Relaxed structures: Ba0.5Pb0.5Ti0.75Ge0.25O3/CaSnO3 on BiAl0.25Sc0.75O3(001)

Each layer is strained to the substrate's lattice, and an alloy is one ordered cell. In a superlattice, the layers' middles were held while the interfaces relaxed.

Bulk Ba0.5Pb0.5Ti0.75Ge0.25O3, strained in its (001) plane, started from a⁻a⁻c⁻ tilts (Ba0.5Pb0.5Ti0.75Ge0.25O3), relaxed in r2SCAN:
{"group": "P2/m", "cell": {"a": 5.61, "b": 5.61, "c": 7.843, "beta": 90.0}, "sites": [["Ba", "2m", 0.5, 0, 0.7492], ["Ge", "1h", 0.5, 0.5, 0.5], ["O", "2m", 0.0001, 0, 0.2514], ["O", "2n", 0.4998, 0.5, 0.2556], ["O", "4o", 0.2495, 0.2511, 0], ["O", "4o", 0.2512, 0.2566, 0.5], ["Pb", "2n", 0.0002, 0.5, 0.2541], ["Ti", "1a", 0, 0, 0], ["Ti", "1c", 0, 0, 0.5], ["Ti", "1e", 0.5, 0.5, 0]]}

A superlattice of the two layers (5 Ba, 13 Ca, 3 Ge, 72 O, 6 Pb, 13 Sn and 8 Ti atoms), relaxed in r2SCAN:
120
Lattice="5.61 0 0 0 5.61 0 0 0.0001 47.1939" pbc="T T T"
O 4.113 1.213 0.074
O 4.437 4.063 0.147
O 2.685 2.774 2.028
O 0.095 5.546 1.991
Ba 2.788 5.596 1.97
Pb 5.566 3.016 2.096
Ti 0.015 0.156 3.901
O 4.187 1.393 3.902
Ge 2.777 2.837 3.943
O 4.175 4.105 3.877
O 1.425 1.394 3.977
O 1.392 4.117 3.979
Ba 2.81 0.007 5.887
O 2.828 2.793 5.851
Pb 5.599 2.968 5.878
O 5.589 5.539 5.874
Ti 0 0 7.843
O 1.4 1.409 7.843
O 4.21 1.409 7.843
Ti 2.805 2.805 7.843
O 1.4 4.201 7.843
O 4.21 4.201 7.843
O 0 0 9.816
Ba 2.805 0 9.81
Pb 0 2.805 9.836
O 2.805 2.805 9.848
Ti 0 0 11.765
O 1.409 1.44 11.765
O 4.201 1.44 11.765
Ge 2.805 2.805 11.765
O 1.409 4.17 11.765
O 4.201 4.17 11.765
O 0 0 13.714
Ba 2.805 0 13.719
Pb 0 2.805 13.693
O 2.805 2.805 13.682
Ti 0 0.131 15.697
O 1.398 1.354 15.669
O 4.215 1.355 15.713
Ti 2.786 2.887 15.695
O 1.403 4.14 15.667
O 4.194 4.136 15.725
Ba 2.786 0.025 17.67
O 2.71 2.792 17.714
Pb 5.597 3.026 17.655
O 0.062 5.509 17.661
O 4.195 1.385 19.498
O 4.231 4.136 19.506
Ti 5.57 0.14 19.642
Ge 2.844 2.871 19.623
O 1.43 1.365 19.751
O 1.529 4.193 19.795
Ca 2.829 0.164 21.422
O 3.082 2.612 21.473
Pb 0.047 2.952 21.455
O 5.257 5.571 21.527
O 1.783 4.556 23.147
O 1.13 1.701 23.294
Sn 2.81 2.811 23.535
Sn 0.053 5.602 23.555
O 3.964 1.15 23.884
O 4.503 3.951 23.909
O 0.576 0.18 25.528
Ca 5.579 2.533 25.497
O 2.268 3.04 25.514
Ca 2.884 5.365 25.472
O 3.94 1.136 27.041
O 4.507 3.933 27.058
Sn 2.822 2.814 27.483
Sn 0.006 5.609 27.491
O 1.135 1.674 27.896
O 1.686 4.473 27.926
Ca 0.074 3.076 29.445
Ca 2.742 0.273 29.455
O 3.39 2.592 29.455
O 5.032 5.403 29.456
O 1.122 1.674 31.002
O 1.683 4.479 31.002
Sn 0 0 31.425
Sn 2.805 2.805 31.425
O 3.927 1.131 31.848
O 4.488 3.936 31.848
O 0.576 0.211 33.396
Ca 5.547 2.535 33.396
O 2.229 3.016 33.396
Ca 2.868 5.34 33.396
O 3.927 1.131 34.944
O 4.488 3.936 34.944
Sn 0 0 35.367
Sn 2.805 2.805 35.367
O 1.122 1.674 35.79
O 1.683 4.479 35.79
Ca 2.742 0.271 37.338
O 3.381 2.595 37.338
Ca 0.063 3.076 37.338
O 5.034 5.4 37.338
O 1.126 1.675 38.875
O 1.682 4.481 38.879
Sn 0.003 0.005 39.301
Sn 2.804 2.809 39.301
O 3.934 1.141 39.734
O 4.485 3.945 39.732
O 0.592 0.223 41.264
Ca 5.537 2.541 41.278
O 2.218 3.021 41.265
Ca 2.881 5.341 41.274
O 3.929 1.132 42.825
O 4.482 3.953 42.818
Sn 0.018 0.003 43.223
Sn 2.79 2.805 43.222
O 1.104 1.694 43.673
O 1.697 4.498 43.66
Ca 2.769 0.229 45.241
O 3.339 2.636 45.168
O 5.146 5.45 45.217
Ca 0.047 3.047 45.298
O 1.269 1.474 46.853
O 1.546 4.378 46.853
Ti 5.548 0.06 47.069
Sn 2.825 2.828 47.138
